Relaxed structures: I4/mmm ZrAl3(001) on F-43m ZnS(110)

4 cells of ZrAl3(001) on 3 of ZnS(110), with [1-10] along [001]; the film is strained by +0.9% and −4.9% in the plane and +1.3% along its normal. The learned potential PET-MAD placed the film on the substrate, for up to three pairs of terminations. DFT then relaxed up to 6 Å on each side of the interface, with the rest of the substrate held and the rest of the film rigid, and the same atoms of each slab alone.

The strained slab of I4/mmm ZrAl3(001) alone (48 Al and 16 Zr atoms), relaxed in r2SCAN+rVV10:
64
Lattice="0 5.3705 0 -11.3925 0 0 0 0 28.8" pbc="T T F"
Al -10.205 0.718 6.769
Al -4.509 0.718 6.77
Al -7.357 3.403 6.769
Al -1.661 3.403 6.77
Zr -7.357 0.718 6.989
Zr -1.66 0.718 6.989
Zr -10.205 3.403 6.989
Zr -4.509 3.403 6.989
Al -8.781 2.06 8.961
Al -5.933 2.06 8.961
Al -3.085 2.06 8.961
Al -0.236 2.06 8.961
Al -8.781 4.745 8.961
Al -5.933 4.745 8.961
Al -3.084 4.745 8.961
Al -0.236 4.745 8.961
Zr -7.357 0.718 11.027
Zr -1.66 0.718 11.027
Zr -10.205 3.403 11.027
Zr -4.508 3.403 11.027
Al -10.205 0.718 11.148
Al -4.508 0.718 11.148
Al -7.356 3.403 11.148
Al -1.66 3.403 11.148
Al -8.78 2.061 13.301
Al -5.932 2.059 13.297
Al -3.084 2.061 13.301
Al -0.236 2.059 13.297
Al -8.78 4.745 13.297
Al -5.932 4.746 13.301
Al -3.084 4.745 13.297
Al -0.235 4.746 13.301
Al -7.359 0.718 15.482
Al -1.663 0.718 15.482
Al -10.207 3.403 15.482
Al -4.511 3.403 15.482
Zr -10.207 0.718 15.566
Zr -4.51 0.718 15.566
Zr -7.359 3.403 15.566
Zr -1.662 3.403 15.566
Al -8.785 2.062 17.624
Al -5.936 2.061 17.624
Al -3.089 2.062 17.624
Al -0.24 2.061 17.624
Al -8.784 4.747 17.624
Al -5.937 4.747 17.624
Al -3.088 4.747 17.624
Al -0.241 4.747 17.624
Zr -10.21 0.718 19.692
Zr -4.514 0.718 19.692
Zr -7.362 3.404 19.692
Zr -1.666 3.404 19.692
Al -7.363 0.716 19.784
Al -1.667 0.716 19.784
Al -10.211 3.401 19.784
Al -4.515 3.401 19.784
Al -8.783 2.06 21.923
Al -5.939 2.062 21.926
Al -3.086 2.06 21.923
Al -0.243 2.062 21.926
Al -8.787 4.747 21.926
Al -5.934 4.745 21.923
Al -3.091 4.747 21.926
Al -0.238 4.745 21.923

The interface (48 Al, 30 S, 30 Zn and 16 Zr atoms), relaxed in r2SCAN+rVV10:
124
Lattice="0 5.3705 0 -11.3925 0 0 0 0 48" pbc="T T F"
S -7.597 4.121 6.781
S -3.799 4.121 6.781
S -0.002 4.121 6.781
Zn -9.497 3.067 7.346
Zn -5.699 3.067 7.346
Zn -1.902 3.067 7.346
Zn -11.391 5.366 8.721
Zn -7.593 5.366 8.721
Zn -3.796 5.366 8.721
S -9.493 1.343 8.822
S -5.695 1.343 8.822
S -1.898 1.343 8.822
Zn -9.493 2.696 10.729
Zn -5.695 2.696 10.729
Zn -1.898 2.696 10.729
S -11.391 4.047 10.68
S -7.594 4.047 10.68
S -3.796 4.047 10.68
Zn -7.595 0 12.599
Zn -3.797 0 12.599
Zn 0 0 12.599
S -9.494 1.343 12.599
S -5.696 1.343 12.599
S -1.899 1.343 12.599
Zn -9.494 2.685 14.498
Zn -5.696 2.685 14.498
Zn -1.899 2.685 14.498
S -7.595 4.028 14.498
S -3.797 4.028 14.498
S 0 4.028 14.498
Zn -7.595 0 16.397
Zn -3.797 0 16.397
Zn 0 0 16.397
S -9.494 1.343 16.397
S -5.696 1.343 16.397
S -1.899 1.343 16.397
Zn -9.494 2.685 18.296
Zn -5.696 2.685 18.296
Zn -1.899 2.685 18.296
S -7.595 4.028 18.296
S -3.797 4.028 18.296
S 0 4.028 18.296
Zn -7.586 0.023 20.169
Zn -0.013 0.022 20.17
S -9.496 1.342 20.188
S -5.687 1.339 20.192
S -1.912 1.34 20.193
Zn -3.799 5.348 20.226
Zn -9.497 2.756 22.027
S -7.583 4.034 22.043
S -0.018 4.035 22.045
Zn -5.7 2.669 22.103
Zn -1.901 2.67 22.104
S -3.801 3.974 22.119
S -5.684 1.195 23.912
S -1.924 1.197 23.913
S -9.498 1.515 23.977
Zn -11.285 5.231 24.006
Zn -7.714 5.226 24.005
Zn -3.804 5.111 24.162
Al -10.88 1.49 26.221
Al -8.134 1.492 26.217
Al -5.372 1.588 26.208
Al -2.249 1.586 26.209
Al -11.049 4.154 26.236
Al -7.962 4.155 26.236
Al -5.179 4.214 26.328
Al -2.44 4.214 26.328
Al -9.506 0.173 28.265
Al -3.81 0.121 28.361
Zr -6.64 0.19 28.444
Zr -0.98 0.189 28.445
Zr -3.81 2.8 28.425
Zr -9.506 2.869 28.383
Al -6.659 2.876 28.38
Al -0.96 2.875 28.381
Al -10.926 1.518 30.501
Al -8.086 1.518 30.501
Al -5.236 1.506 30.517
Al -2.383 1.506 30.517
Al -10.928 4.2 30.503
Al -8.084 4.2 30.503
Al -5.231 4.187 30.515
Al -2.388 4.187 30.515
Zr -6.658 0.166 32.582
Zr -0.962 0.166 32.582
Zr -9.506 2.851 32.582
Zr -3.81 2.851 32.582
Al -9.506 0.166 32.67
Al -3.81 0.166 32.67
Al -6.658 2.851 32.67
Al -0.962 2.851 32.67
Al -10.93 1.508 34.847
Al -5.233 1.508 34.847
Al -8.082 4.193 34.847
Al -2.385 4.193 34.847
Al -8.081 1.509 34.85
Al -2.385 1.509 34.85
Al -10.929 4.194 34.85
Al -5.233 4.194 34.85
Al -6.658 0.166 36.97
Al -0.962 0.166 36.97
Al -9.506 2.851 36.97
Al -3.81 2.851 36.97
Zr -9.505 0.166 37.122
Zr -3.809 0.166 37.122
Zr -6.657 2.851 37.122
Zr -0.961 2.851 37.122
Al -10.93 1.512 39.161
Al -8.083 1.51 39.16
Al -5.234 1.512 39.161
Al -2.386 1.51 39.16
Al -10.931 4.195 39.16
Al -8.082 4.197 39.161
Al -5.234 4.195 39.16
Al -2.386 4.197 39.161
Zr -9.508 0.168 41.136
Zr -3.812 0.168 41.136
Zr -6.66 2.853 41.136
Zr -0.964 2.853 41.136
Al -6.662 0.17 41.275
Al -0.966 0.17 41.275
Al -9.51 2.855 41.275
Al -3.814 2.855 41.275

The strained slab of I4/mmm ZrAl3(001) alone (48 Al and 16 Zr atoms), relaxed in r2SCAN+rVV10:
64
Lattice="0 5.3705 0 -11.3925 0 0 0 0 28.8" pbc="T T F"
Al -10.928 1.516 6.923
Al -8.08 1.516 6.923
Al -5.232 1.516 6.923
Al -2.384 1.516 6.923
Al -10.928 4.201 6.923
Al -8.08 4.201 6.923
Al -5.232 4.201 6.923
Al -2.384 4.201 6.923
Al -9.504 0.173 9.034
Al -3.808 0.173 9.034
Al -6.656 2.858 9.034
Al -0.96 2.858 9.034
Zr -6.656 0.173 9.09
Zr -0.96 0.173 9.09
Zr -9.504 2.858 9.09
Zr -3.808 2.858 9.09
Al -10.928 1.516 11.17
Al -8.08 1.516 11.17
Al -5.232 1.516 11.17
Al -2.384 1.516 11.17
Al -10.928 4.201 11.17
Al -8.08 4.201 11.17
Al -5.232 4.201 11.17
Al -2.384 4.201 11.17
Zr -6.656 0.173 13.232
Zr -0.96 0.173 13.232
Zr -9.504 2.858 13.232
Zr -3.808 2.858 13.232
Al -9.505 0.173 13.32
Al -3.809 0.173 13.32
Al -6.657 2.858 13.32
Al -0.96 2.858 13.32
Al -10.928 1.515 15.497
Al -8.08 1.516 15.5
Al -5.232 1.515 15.497
Al -2.384 1.516 15.5
Al -10.928 4.202 15.5
Al -8.08 4.2 15.497
Al -5.232 4.202 15.5
Al -2.384 4.2 15.497
Al -6.657 0.173 17.62
Al -0.96 0.173 17.62
Al -9.505 2.858 17.62
Al -3.809 2.858 17.62
Zr -9.504 0.173 17.772
Zr -3.808 0.173 17.772
Zr -6.656 2.858 17.772
Zr -0.959 2.858 17.772
Al -10.929 1.519 19.811
Al -8.081 1.517 19.81
Al -5.232 1.519 19.811
Al -2.385 1.517 19.81
Al -10.929 4.203 19.81
Al -8.081 4.204 19.811
Al -5.233 4.203 19.81
Al -2.384 4.204 19.811
Zr -9.506 0.175 21.786
Zr -3.81 0.175 21.786
Zr -6.658 2.86 21.786
Zr -0.962 2.86 21.786
Al -6.66 0.177 21.925
Al -0.964 0.177 21.925
Al -9.509 2.862 21.925
Al -3.812 2.862 21.925
